Relaxed structures from a DFT study of these cases:
- bis(tert-butylimido)bis(dimethylamido)molybdenum adsorbed on a full inhibitor layer of trimethoxy(propyl)silane (bound by Si(nPr)(OMe)3 → SiC5H13O2* + CH2O* + ½ H2; 2.0 per nm²) on bare W(110)
- the reaction [CH2O]* + Mo(NtBu)2(NMe2)2 → NMe2* + [CH2O]Mo(NtBu)2(NMe2)* (Mo(NtBu)2(NMe2)2 = bis(tert-butylimido)bis(dimethylamido)molybdenum) at a full inhibitor layer of trimethoxy(propyl)silane (bound by Si(nPr)(OMe)3 → SiC5H13O2* + CH2O* + ½ H2; 2.0 per nm²) on bare W(110)
- the reaction Mo(NtBu)2(NMe2)2 → Mo(NtBu)2(NMe2)* + NMe2* (Mo(NtBu)2(NMe2)2 = bis(tert-butylimido)bis(dimethylamido)molybdenum) at a full inhibitor layer of trimethoxy(propyl)silane (bound by Si(nPr)(OMe)3 → SiC5H13O2* + CH2O* + ½ H2; 2.0 per nm²) on bare W(110)
- the reaction Mo(NtBu)2(NMe2)2 → Mo(NtBu)(NMe2)2* + NtBu* (Mo(NtBu)2(NMe2)2 = bis(tert-butylimido)bis(dimethylamido)molybdenum) at a full inhibitor layer of trimethoxy(propyl)silane (bound by Si(nPr)(OMe)3 → SiC5H13O2* + CH2O* + ½ H2; 2.0 per nm²) on bare W(110)
- bis(tert-butylimido)bis(dimethylamido)molybdenum adsorbed on a full inhibitor layer of trimethoxy(propyl)silane (bound by Si(nPr)(OMe)3 → SiC5H13O2* + CH2O* + ½ H2; 2.0 per nm²), less one molecule per cell, on bare W(110)
- the reaction Mo(NtBu)2(NMe2)2 → Mo(NtBu)2(NMe2)* + NMe2* (Mo(NtBu)2(NMe2)2 = bis(tert-butylimido)bis(dimethylamido)molybdenum) at a full inhibitor layer of trimethoxy(propyl)silane (bound by Si(nPr)(OMe)3 → SiC5H13O2* + CH2O* + ½ H2; 2.0 per nm²), less one molecule per cell, on bare W(110)
- the reaction [CH2O]* + Mo(NtBu)2(NMe2)2 → NMe2* + [CH2O]Mo(NtBu)2(NMe2)* (Mo(NtBu)2(NMe2)2 = bis(tert-butylimido)bis(dimethylamido)molybdenum) at a full inhibitor layer of trimethoxy(propyl)silane (bound by Si(nPr)(OMe)3 → SiC5H13O2* + CH2O* + ½ H2; 2.0 per nm²), less one molecule per cell, on bare W(110)
- the reaction Mo(NtBu)2(NMe2)2 → Mo(NtBu)(NMe2)2* + NtBu* (Mo(NtBu)2(NMe2)2 = bis(tert-butylimido)bis(dimethylamido)molybdenum) at a full inhibitor layer of trimethoxy(propyl)silane (bound by Si(nPr)(OMe)3 → SiC5H13O2* + CH2O* + ½ H2; 2.0 per nm²), less one molecule per cell, on bare W(110)

They can include metastable forms and reference structures, such as a clean host or a free molecule. Learned potentials proposed many of the starting structures, and made any amorphous part.

A slab (C30H75MoN4O9Si3W84), relaxed in r2SCAN+rVV10 with the first 42 atoms held:
206
Lattice="12.9382 0 0 -5.9863 11.47 0 0 0 30" pbc="T T F"
W 3.862 0.273 6
W 11.586 0.819 6
W 6.373 1.365 6
W 1.159 1.912 6
W 8.883 2.458 6
W 3.669 3.004 6
W -1.545 3.55 6
W 6.179 4.096 6
W 0.965 4.643 6
W 8.69 5.189 6
W 3.476 5.735 6
W -1.738 6.281 6
W 5.986 6.827 6
W 0.772 7.374 6
W 8.497 7.92 6
W 3.283 8.466 6
W -1.931 9.012 6
W 5.793 9.558 6
W 0.579 10.104 6
W -4.635 10.651 6
W 3.09 11.197 6
W 0 0 8.235
W 7.724 0.546 8.235
W 2.51 1.092 8.235
W 10.235 1.639 8.235
W 5.021 2.185 8.235
W -0.193 2.731 8.235
W 7.531 3.277 8.235
W 2.317 3.823 8.235
W 10.042 4.37 8.235
W 4.828 4.916 8.235
W -0.386 5.462 8.235
W 7.338 6.008 8.235
W 2.124 6.554 8.235
W -3.09 7.101 8.235
W 4.635 7.647 8.235
W -0.579 8.193 8.235
W 7.145 8.739 8.235
W 1.931 9.285 8.235
W -3.283 9.832 8.235
W 4.441 10.378 8.235
W -0.772 10.924 8.235
W 11.591 0.812 10.433
W 0.8 7.378 10.441
W -4.615 10.636 10.429
W 3.863 0.271 10.508
W 6.367 1.384 10.479
W 1.165 1.926 10.476
W 8.872 2.473 10.47
W 3.665 3.003 10.504
W -1.558 3.526 10.477
W 6.174 4.104 10.495
W 0.966 4.637 10.468
W 8.681 5.182 10.471
W 3.474 5.736 10.481
W -1.74 6.277 10.464
W 6.005 6.815 10.473
W 8.5 7.921 10.494
W 3.274 8.468 10.467
W -1.924 9.003 10.461
W 5.781 9.552 10.462
W 0.571 10.116 10.471
W 3.084 11.202 10.483
W 6.943 11.418 12.499
W 7.719 0.526 12.633
W 7.504 3.331 12.648
W -0.386 5.414 12.566
W -3.086 7.058 12.633
W -0.554 8.152 12.615
W -0.709 10.938 12.62
W 2.483 1.044 12.701
W 10.177 1.619 12.689
W 5.007 2.15 12.74
W -0.238 2.751 12.652
W 2.283 3.772 12.725
W 10.056 4.432 12.677
W 4.783 4.956 12.707
W 2.091 6.523 12.667
W 4.586 7.698 12.653
W 7.177 8.726 12.69
W 1.936 9.306 12.675
W -3.323 9.889 12.748
W 4.473 10.411 12.691
W 7.305 6.107 12.76
O -1.642 9.431 14.042
C 11.631 0.448 14.302
O 11.563 1.886 14.307
C -1.766 8.015 14.375
H 12.735 0.276 14.459
N -3.531 11.197 14.541
H -2.839 7.788 14.644
H 6.784 8.457 14.738
Si 9.202 2.57 14.817
C 7.26 7.425 14.754
Si 3.432 7.882 14.833
O 2.221 9.158 14.829
H 4.471 0.255 14.882
O 7.654 3.291 14.89
O 2.4 3.671 14.906
O 10.064 4.055 14.853
O 2.322 6.551 14.925
O 4.866 2.437 15.039
Si 4.106 3.989 14.954
H 7.519 10.298 14.976
H 11.177 0.031 15.205
H -1.053 4.884 15.235
H 6.436 6.868 15.214
H 6.491 4.892 15.314
H -1.207 7.79 15.287
H 1.65 1.824 15.437
H 0.496 3.159 15.431
C -2.403 11.429 15.437
H 8.232 5.199 15.471
C -4.558 10.728 15.479
H 0.473 7.136 15.639
H 0.361 9.566 15.624
H 6.447 1.296 15.652
C 1.519 2.876 15.69
C 7.438 4.477 15.655
H 0.861 5.406 15.743
O 8.355 7.499 15.713
C -1.949 4.573 15.784
C 1.262 6.414 15.849
C 1.419 9.73 15.849
H 1.597 10.81 15.872
H -2.164 10.539 16.029
H 3.323 0.767 16.129
C 5.66 1.904 16.098
H -4.131 9.936 16.091
H 1.097 0.053 16.167
H -2.386 5.438 16.292
H 4.027 10.229 16.25
H 9.042 0.808 16.546
C 9.505 1.802 16.531
H -1.673 3.807 16.512
H 10.584 1.615 16.599
C 4.057 8.085 16.618
H 6.102 2.704 16.686
H 1.693 3.048 16.75
H 7.389 4.245 16.72
H 5.056 1.285 16.763
C 4.205 4.618 16.757
H 3.518 5.465 16.761
H 4.878 7.393 16.82
H 1.668 9.292 16.818
H 5.568 9.62 16.793
H 5.187 5.06 16.935
H 1.626 6.553 16.872
C 4.487 9.52 16.948
H 3.252 7.785 17.306
H 3.545 2.675 17.555
Mo 8.625 7.665 17.632
H -0.244 8.007 17.579
H 9.312 3.649 17.667
H -0.565 5.437 17.727
H 7.963 2.557 17.835
C 9.054 2.591 17.767
C 3.831 3.665 17.921
N -2.657 7.227 18.065
H -2.351 9.939 18.142
H 1.795 4.372 18.213
H -3.427 11.338 18.24
N -4.38 9.47 18.409
C 4.116 9.939 18.365
H 7.077 10.969 18.427
H 4.711 3.485 18.548
H 3.03 10.02 18.47
N 7.395 6.888 18.619
C -3.237 10.33 18.633
H 4.548 10.905 18.628
C -1.016 5.526 18.715
C -0.424 7.952 18.652
C 2.702 4.204 18.798
H -1.822 4.795 18.801
H 5.042 5.745 18.869
H 6.539 9.362 18.936
H 10.734 2.031 19.023
C -1.545 6.944 18.951
H -0.685 8.947 19.012
C 7.367 10.061 18.976
C 9.641 2.062 19.071
H 7.106 4.258 19.114
H 0.501 7.642 19.146
H 4.454 9.205 19.098
H 2.971 5.163 19.244
H 9.29 1.051 19.278
H -0.251 5.292 19.46
H 2.453 3.512 19.607
H -3.036 10.43 19.711
C 5.369 6.243 19.777
C 6.894 6.288 19.835
H 4.955 7.253 19.776
H 9.36 2.692 19.919
C 7.456 4.87 19.948
H 8.546 4.894 19.916
H -5.399 10.354 20.024
C -1.964 7.078 20.417
H 4.971 5.706 20.642
H -2.434 8.047 20.59
H -2.67 6.292 20.685
H 7.137 4.401 20.882
C 7.318 7.126 21.048
H 6.905 8.132 20.976
H -1.09 6.991 21.068
H 8.401 7.202 21.114
H 6.94 6.665 21.964

A slab (C18H45O9Si3W84), relaxed in r2SCAN+rVV10 with the first 42 atoms held:
159
Lattice="12.9382 0 0 -5.9863 11.47 0 0 0 27.5" pbc="T T F"
W 3.862 0.273 6
W 11.586 0.819 6
W 6.373 1.365 6
W 1.159 1.912 6
W 8.883 2.458 6
W 3.669 3.004 6
W -1.545 3.55 6
W 6.179 4.096 6
W 0.965 4.643 6
W 8.69 5.189 6
W 3.476 5.735 6
W -1.738 6.281 6
W 5.986 6.827 6
W 0.772 7.374 6
W 8.497 7.92 6
W 3.283 8.466 6
W -1.931 9.012 6
W 5.793 9.558 6
W 0.579 10.104 6
W -4.635 10.651 6
W 3.09 11.197 6
W 0 0 8.235
W 7.724 0.546 8.235
W 2.51 1.092 8.235
W 10.235 1.639 8.235
W 5.021 2.185 8.235
W -0.193 2.731 8.235
W 7.531 3.277 8.235
W 2.317 3.823 8.235
W 10.042 4.37 8.235
W 4.828 4.916 8.235
W -0.386 5.462 8.235
W 7.338 6.008 8.235
W 2.124 6.554 8.235
W -3.09 7.101 8.235
W 4.635 7.647 8.235
W -0.579 8.193 8.235
W 7.145 8.739 8.235
W 1.931 9.285 8.235
W -3.283 9.832 8.235
W 4.441 10.378 8.235
W -0.772 10.924 8.235
W 11.599 0.806 10.448
W -4.626 10.627 10.405
W 3.872 0.277 10.476
W 6.372 1.367 10.48
W 1.16 1.923 10.469
W 8.871 2.461 10.47
W 3.678 3.025 10.475
W -1.556 3.525 10.489
W 6.179 4.099 10.493
W 0.971 4.645 10.471
W 8.694 5.184 10.499
W 3.469 5.737 10.484
W -1.737 6.276 10.467
W 5.993 6.809 10.45
W 0.797 7.378 10.458
W 8.499 7.904 10.488
W 3.271 8.469 10.48
W -1.933 9.003 10.474
W 5.78 9.562 10.467
W 0.569 10.113 10.48
W 3.086 11.197 10.493
W 2.485 1.107 12.542
W 7.711 0.52 12.628
W -0.397 5.434 12.599
W 4.595 7.685 12.648
W -0.55 8.138 12.603
W 7.179 8.738 12.632
W -5.929 11.401 12.576
W 10.202 1.607 12.707
W 4.982 2.15 12.719
W -0.216 2.746 12.658
W 7.494 3.276 12.654
W 2.287 3.8 12.729
W 10.082 4.407 12.653
W 4.808 4.932 12.717
W 7.321 6.031 12.738
W 2.104 6.523 12.698
W -3.055 7.174 12.739
W 1.932 9.318 12.694
W -3.307 9.849 12.652
W 4.497 10.401 12.697
W -0.793 10.931 12.68
O 11.654 1.825 14.316
O -2.045 10.016 14.301
C 11.747 0.393 14.354
O 8.557 6.555 14.414
C -1.959 8.574 14.361
C 7.437 7.394 14.509
H 12.85 0.15 14.602
H -0.839 8.361 14.58
H 7.721 8.482 14.672
Si 9.226 2.577 14.812
Si 3.473 7.895 14.844
O 4.819 2.345 14.918
O 7.618 3.13 14.922
O 2.415 3.63 14.915
Si 4.127 3.925 14.947
O 9.987 4.121 14.877
O 2.341 9.229 14.857
O 2.314 6.609 14.963
H 5.22 11.459 15.208
H 6.757 7.082 15.304
H -2.457 8.204 15.263
H 6.575 4.827 15.359
H 5.853 0.69 15.495
H 0.641 2.8 15.513
H 2.034 1.712 15.625
H 0.442 7.209 15.635
H -1.05 4.317 15.655
C 5.003 1.279 15.847
C 1.7 2.747 15.771
H -2.116 5.743 15.784
H 0.574 9.662 15.837
H 1.799 10.946 15.838
H 4.121 0.634 15.864
C 7.267 4.151 15.863
C -2.073 4.655 15.854
H 0.863 5.497 15.856
C 1.248 6.517 15.896
C 1.645 9.865 15.92
H 5.74 9.459 15.957
H 9.593 0.653 16.214
H 8.145 4.72 16.171
C 9.606 1.72 16.463
C 4.253 8.039 16.57
H 10.647 1.933 16.733
H 6.788 3.685 16.722
C 4.233 4.583 16.743
H 4.943 7.198 16.668
H 4.354 10.191 16.74
H 5.208 1.676 16.841
H 1.848 3.052 16.81
H 3.332 5.206 16.792
H 5.06 5.292 16.8
C 5.033 9.333 16.787
H 10.554 4.332 16.853
H 1.612 6.735 16.905
H 2.024 9.509 16.88
H 7.654 1.745 17.389
H 3.514 7.902 17.373
C 8.697 1.91 17.679
H 3.6 2.865 17.949
H 8.751 2.941 18.046
C 4.277 3.721 18.013
H 5.279 3.298 18.145
C 5.789 9.367 18.11
H 6.501 8.54 18.169
H 6.347 10.299 18.231
H 2.979 11.38 18.468
C 9.059 0.946 18.805
H 5.103 9.275 18.957
H 10.094 1.091 19.125
C 3.929 4.548 19.248
H 2.91 4.936 19.175
H 4.6 5.405 19.341
H 8.415 1.074 19.678
H 3.998 3.96 20.166

A slab (C24H60MoN4O6Si2W84), relaxed in r2SCAN+rVV10 with the first 42 atoms held:
181
Lattice="12.9382 0 0 -5.9863 11.47 0 0 0 30" pbc="T T F"
W 3.862 0.273 6
W 11.586 0.819 6
W 6.373 1.365 6
W 1.159 1.912 6
W 8.883 2.458 6
W 3.669 3.004 6
W -1.545 3.55 6
W 6.179 4.096 6
W 0.965 4.643 6
W 8.69 5.189 6
W 3.476 5.735 6
W -1.738 6.281 6
W 5.986 6.827 6
W 0.772 7.374 6
W 8.497 7.92 6
W 3.283 8.466 6
W -1.931 9.012 6
W 5.793 9.558 6
W 0.579 10.104 6
W -4.635 10.651 6
W 3.09 11.197 6
W 0 0 8.235
W 7.724 0.546 8.235
W 2.51 1.092 8.235
W 10.235 1.639 8.235
W 5.021 2.185 8.235
W -0.193 2.731 8.235
W 7.531 3.277 8.235
W 2.317 3.823 8.235
W 10.042 4.37 8.235
W 4.828 4.916 8.235
W -0.386 5.462 8.235
W 7.338 6.008 8.235
W 2.124 6.554 8.235
W -3.09 7.101 8.235
W 4.635 7.647 8.235
W -0.579 8.193 8.235
W 7.145 8.739 8.235
W 1.931 9.285 8.235
W -3.283 9.832 8.235
W 4.441 10.378 8.235
W -0.772 10.924 8.235
W 6.003 6.817 10.439
W 5.775 9.551 10.444
W -4.639 10.659 10.444
W 3.867 0.278 10.497
W 11.577 0.824 10.458
W 6.391 1.376 10.488
W 1.156 1.907 10.453
W 8.887 2.478 10.494
W 3.662 2.997 10.472
W -1.569 3.521 10.479
W 6.182 4.097 10.498
W 0.975 4.653 10.458
W 8.687 5.175 10.516
W 3.492 5.741 10.465
W -1.743 6.272 10.475
W 0.796 7.375 10.456
W 8.501 7.904 10.472
W 3.264 8.46 10.477
W -1.934 9.015 10.474
W 0.566 10.107 10.476
W 3.092 11.213 10.5
W 7.691 0.556 12.589
W -0.194 2.713 12.561
W 2.341 3.826 12.571
W 4.843 4.92 12.619
W -0.348 5.459 12.566
W -0.545 8.146 12.602
W 7.165 8.767 12.571
W -3.306 9.836 12.622
W 4.45 10.338 12.596
W 6.937 11.453 12.57
W 2.453 1.091 12.716
W 4.948 2.174 12.712
W 10.092 4.349 12.748
W 7.329 6.001 12.7
W 2.133 6.518 12.725
W -3.087 7.182 12.719
W 4.578 7.658 12.673
W 1.918 9.297 12.701
W -0.793 10.947 12.696
W 10.29 1.569 12.901
W 7.563 3.299 12.855
C -1.994 8.621 14.338
O -2.015 10.055 14.253
O 8.402 6.649 14.4
C 7.289 7.497 14.431
H -0.024 4.85 14.627
H -0.886 8.352 14.568
H 7.597 8.59 14.588
H -0.532 3.081 14.681
H 5.322 10.305 14.839
H 6.777 11.403 14.765
O 2.452 0.921 14.933
N 10.533 1.495 14.915
N -2.121 4.505 14.899
Si 3.447 7.889 14.872
O 2.33 9.235 14.923
H 6.627 1.037 15.015
Si 3.842 1.973 15.036
N 7.338 3.025 14.999
O 2.299 6.604 14.996
C -0.733 4.102 15.057
H 3.421 4.385 15.236
H 6.595 7.216 15.221
H -2.51 8.305 15.249
Mo 9.397 3.039 15.283
H 5.535 4.045 15.414
H -1.607 6.473 15.393
H -4.34 10.559 15.374
C 5.958 11.005 15.396
H 8.299 1.206 15.51
C 7.302 1.685 15.586
H 1.987 3.458 15.56
H 7.007 5.001 15.618
H 0.353 6.809 15.649
C 3.056 3.534 15.825
C 6.569 4.015 15.763
C -2.254 5.68 15.77
H 9.66 6.028 15.796
H 0.476 8.979 15.84
H 1.082 10.63 15.758
C 1.372 9.594 15.923
C -3.78 11.348 15.875
C 11.164 0.683 15.987
C 1.325 6.484 16.022
H -0.446 4.064 16.119
O 4.723 1.196 16.218
H 6.453 10.424 16.18
H -2.845 10.93 16.236
H 0.074 1.794 16.261
H 1.267 5.44 16.327
H 3.422 10.94 16.303
H 4.851 6.799 16.446
H 5.239 8.491 16.396
C 4.396 7.801 16.527
H 7.029 1.699 16.64
H 1.623 0.279 16.707
C 12.133 1.506 16.839
H 6.593 3.766 16.827
H -1.933 5.409 16.782
C 10.089 0.08 16.895
H 1.605 7.088 16.885
H 1.807 9.479 16.917
N 9.291 3.422 17.037
H 11.643 2.396 17.225
C 3.207 3.863 17.32
H 9.531 0.865 17.407
H 3.256 4.951 17.452
C 4.628 0.932 17.592
H 4.576 10.911 17.644
H -0.468 0.906 17.689
H 4.165 3.487 17.691
H -1.143 11.341 17.77
H 1.127 3.821 17.937
H 7.732 5.453 17.876
H 3.642 1.149 18.01
H 1.911 2.257 18.017
C 3.881 7.966 17.962
H 5.368 1.52 18.149
H 3.419 8.948 18.095
C 2.071 3.325 18.182
H 9.386 6.006 18.154
H 3.106 7.227 18.185
C 9.115 3.853 18.404
C 8.621 5.308 18.491
H 7.09 3.082 18.671
H -1.706 4.301 18.678
H 5.796 8.548 18.8
H 5.468 6.819 18.89
H 8.362 1.894 18.997
C 5.01 7.808 18.977
C 8.084 2.944 19.099
H 10.76 2.685 19.226
H 2.259 3.476 19.248
C 10.443 3.728 19.169
H 8.368 5.554 19.526
H 4.657 7.928 20.004
H 8.029 3.187 20.163
H 10.324 4.109 20.186

A slab (C24H60MoN4O6Si2W84), relaxed in r2SCAN+rVV10 with the first 42 atoms held:
181
Lattice="12.9382 0 0 -5.9863 11.47 0 0 0 30" pbc="T T F"
W 3.862 0.273 6
W 11.586 0.819 6
W 6.373 1.365 6
W 1.159 1.912 6
W 8.883 2.458 6
W 3.669 3.004 6
W -1.545 3.55 6
W 6.179 4.096 6
W 0.965 4.643 6
W 8.69 5.189 6
W 3.476 5.735 6
W -1.738 6.281 6
W 5.986 6.827 6
W 0.772 7.374 6
W 8.497 7.92 6
W 3.283 8.466 6
W -1.931 9.012 6
W 5.793 9.558 6
W 0.579 10.104 6
W -4.635 10.651 6
W 3.09 11.197 6
W 0 0 8.235
W 7.724 0.546 8.235
W 2.51 1.092 8.235
W 10.235 1.639 8.235
W 5.021 2.185 8.235
W -0.193 2.731 8.235
W 7.531 3.277 8.235
W 2.317 3.823 8.235
W 10.042 4.37 8.235
W 4.828 4.916 8.235
W -0.386 5.462 8.235
W 7.338 6.008 8.235
W 2.124 6.554 8.235
W -3.09 7.101 8.235
W 4.635 7.647 8.235
W -0.579 8.193 8.235
W 7.145 8.739 8.235
W 1.931 9.285 8.235
W -3.283 9.832 8.235
W 4.441 10.378 8.235
W -0.772 10.924 8.235
W 0.802 7.38 10.449
W 5.775 9.551 10.449
W 3.868 0.28 10.493
W 11.575 0.823 10.464
W 6.391 1.377 10.488
W 1.149 1.912 10.452
W 8.891 2.481 10.496
W 3.656 2.995 10.474
W -1.572 3.522 10.481
W 6.171 4.081 10.479
W 0.975 4.654 10.457
W 8.688 5.182 10.503
W 3.495 5.744 10.463
W -1.736 6.277 10.464
W 6.018 6.828 10.452
W 8.508 7.916 10.487
W 3.27 8.467 10.472
W -1.933 9.02 10.471
W 0.572 10.11 10.474
W -4.649 10.65 10.457
W 3.094 11.22 10.507
W 7.692 0.558 12.595
W -0.204 2.723 12.568
W 2.334 3.829 12.575
W 4.834 4.927 12.607
W -0.357 5.468 12.555
W 7.3 5.985 12.616
W -0.533 8.163 12.59
W -3.286 9.881 12.618
W 4.469 10.347 12.611
W 6.94 11.452 12.564
W 2.45 1.105 12.713
W 4.948 2.175 12.728
W 2.119 6.521 12.709
W -3.05 7.179 12.716
W 4.617 7.648 12.664
W 7.154 8.791 12.721
W 1.941 9.298 12.698
W -0.774 10.962 12.694
W 7.546 3.324 12.833
W 10.077 4.377 12.754
W 10.274 1.578 12.947
O 8.257 7.081 14.113
C -1.979 8.65 14.318
O -2.024 10.083 14.263
H -0.866 8.394 14.55
H -0.096 4.878 14.694
H -0.617 3.133 14.752
C 7.633 8.223 14.777
H 6.263 10.957 14.847
O 2.492 0.946 14.885
N -2.195 4.561 14.879
Si 3.484 7.808 14.862
O 2.418 9.194 14.903
N 10.383 1.516 14.972
N 7.255 3.185 14.986
O 2.267 6.585 14.953
H 6.438 1.244 15.133
Si 3.828 2.025 15.087
C -0.82 4.151 15.122
H 4.638 10.292 15.102
H 3.286 4.442 15.21
H -2.491 8.315 15.225
Mo 9.305 3.125 15.277
H 5.467 4.258 15.334
H -1.676 6.53 15.321
H 6.945 5.22 15.428
H 6.853 7.824 15.425
H -4.549 8.749 15.366
H -4.924 11.114 15.533
H 8.099 1.354 15.632
H 1.929 3.433 15.635
H 9.543 6.143 15.6
H 0.338 6.885 15.624
C 5.458 10.846 15.579
C 7.133 1.896 15.667
C 6.51 4.249 15.668
C -2.376 5.774 15.678
C 3.006 3.582 15.83
H 0.543 9.093 15.794
H 1.312 10.676 15.753
C 2.009 0.047 15.877
C 1.495 9.615 15.903
C 1.296 6.508 15.987
H -3.274 10.698 16.014
C 10.95 0.708 16.09
H -0.038 1.671 16.07
H -0.931 10.978 16.072
H -0.59 4.13 16.199
H 1.19 5.468 16.29
H 5.346 8.098 16.369
H 5.841 10.225 16.394
O 4.464 1.449 16.537
H 4.606 6.541 16.531
C 4.377 7.619 16.534
H 6.856 2.019 16.712
H 6.543 4.097 16.75
H -2.152 5.55 16.725
H 3.098 11.277 16.745
H 1.873 0.583 16.816
C 12.099 1.449 16.775
H 1.618 7.092 16.848
C 4.942 0.186 16.921
H 1.903 9.437 16.899
N 9.192 3.583 17.013
C 9.893 0.405 17.159
H -1.203 2.376 17.216
C 3.22 3.928 17.311
H 5.911 0.291 17.425
H 3.019 4.994 17.471
H -0.426 0.83 17.575
H 9.488 1.326 17.571
H 4.272 3.777 17.572
H -1.738 11.2 17.636
H 7.668 5.684 17.798
C 3.915 8.027 17.937
H 1.29 3.232 18.018
H 3.729 9.104 17.968
H 4.372 11.303 17.965
H 9.331 6.211 18.072
H 2.598 2.056 18.198
H 2.971 7.543 18.206
C 2.352 3.117 18.262
C 9.018 4.064 18.365
C 8.553 5.531 18.416
H 6.976 3.324 18.633
H -1.797 4.485 18.626
H 5.916 8.158 18.762
H 8.228 2.144 19.048
H 5.144 6.591 18.996
C 4.964 7.669 18.986
C 7.962 3.201 19.084
C 10.347 3.924 19.125
H 10.65 2.878 19.181
H 2.491 3.432 19.299
H 8.302 5.801 19.445
H 4.656 7.971 19.99
H 7.892 3.503 20.132
H 10.241 4.31 20.141

A slab (C12H30O6Si2W84), relaxed in r2SCAN+rVV10 with the first 42 atoms held:
134
Lattice="12.9382 0 0 -5.9863 11.47 0 0 0 27.5" pbc="T T F"
W 3.862 0.273 6
W 11.586 0.819 6
W 6.373 1.365 6
W 1.159 1.912 6
W 8.883 2.458 6
W 3.669 3.004 6
W -1.545 3.55 6
W 6.179 4.096 6
W 0.965 4.643 6
W 8.69 5.189 6
W 3.476 5.735 6
W -1.738 6.281 6
W 5.986 6.827 6
W 0.772 7.374 6
W 8.497 7.92 6
W 3.283 8.466 6
W -1.931 9.012 6
W 5.793 9.558 6
W 0.579 10.104 6
W -4.635 10.651 6
W 3.09 11.197 6
W 0 0 8.235
W 7.724 0.546 8.235
W 2.51 1.092 8.235
W 10.235 1.639 8.235
W 5.021 2.185 8.235
W -0.193 2.731 8.235
W 7.531 3.277 8.235
W 2.317 3.823 8.235
W 10.042 4.37 8.235
W 4.828 4.916 8.235
W -0.386 5.462 8.235
W 7.338 6.008 8.235
W 2.124 6.554 8.235
W -3.09 7.101 8.235
W 4.635 7.647 8.235
W -0.579 8.193 8.235
W 7.145 8.739 8.235
W 1.931 9.285 8.235
W -3.283 9.832 8.235
W 4.441 10.378 8.235
W -0.772 10.924 8.235
W 5.777 9.559 10.449
W 3.864 0.273 10.499
W 11.576 0.821 10.462
W 6.382 1.351 10.459
W 1.151 1.917 10.455
W 8.88 2.462 10.467
W 3.656 2.995 10.47
W -1.553 3.551 10.47
W 6.175 4.091 10.473
W 0.975 4.653 10.471
W 8.7 5.205 10.495
W 3.5 5.743 10.47
W -1.727 6.288 10.464
W 6.021 6.832 10.468
W 0.805 7.376 10.453
W 8.503 7.926 10.507
W 3.274 8.461 10.477
W -1.937 9.013 10.488
W 0.565 10.105 10.483
W -4.651 10.656 10.466
W 3.079 11.187 10.474
W 12.926 0.007 12.594
W 7.697 0.557 12.61
W 10.23 1.631 12.631
W -0.218 2.738 12.622
W 7.549 3.285 12.637
W 2.31 3.829 12.586
W 10.065 4.363 12.623
W 4.844 4.919 12.633
W -0.406 5.44 12.609
W -0.539 8.142 12.596
W -3.307 9.882 12.648
W 4.465 10.383 12.609
W 2.466 1.129 12.739
W 5.024 2.163 12.687
W 7.336 5.971 12.662
W 2.116 6.531 12.705
W 4.632 7.661 12.668
W 1.939 9.31 12.708
W -0.788 10.943 12.713
W -3.028 7.139 12.763
W 7.132 8.807 12.764
O 8.328 6.997 14.185
O -2.054 9.982 14.288
C -1.912 8.542 14.358
H -0.805 8.36 14.616
C 7.691 8.177 14.775
O 2.642 1.078 14.866
O 2.206 6.595 14.919
Si 3.419 7.83 14.85
O 2.311 9.187 14.936
Si 4.088 2.05 15.054
H -2.429 8.152 15.241
H 4.113 4.473 15.264
H 2.093 11.196 15.333
H 0.296 5.968 15.351
H 6.899 7.821 15.434
H -4.502 8.732 15.353
H 2.485 3.879 15.454
H -0.04 11.331 15.492
H -4.955 11.443 15.476
C 2.64 10.339 15.725
H 3.711 10.564 15.662
C 1.627 0.816 15.835
C 3.525 3.706 15.793
C 1.12 6.492 15.843
H 0.981 1.69 15.951
H 0.787 7.486 16.155
C 5.471 0.125 16.449
O 4.825 1.371 16.373
H 4.904 6.823 16.42
C 4.336 7.763 16.501
H 5.101 8.55 16.462
H 1.447 5.912 16.708
H -1.226 10.799 16.697
H 2.103 0.563 16.784
H 2.35 10.159 16.761
H 6.24 0.18 17.222
C 3.653 3.974 17.296
H 3.488 5.042 17.474
H 4.685 3.771 17.599
H 1.664 3.31 17.859
H 2.815 7.082 17.897
C 3.631 7.808 17.861
H 3.169 8.786 18.016
H 2.936 2.111 18.128
C 2.703 3.174 18.174
H 5.037 6.531 18.905
C 4.599 7.527 19.006
H 5.418 8.249 19.007
H 2.778 3.487 19.218
H 4.101 7.579 19.976
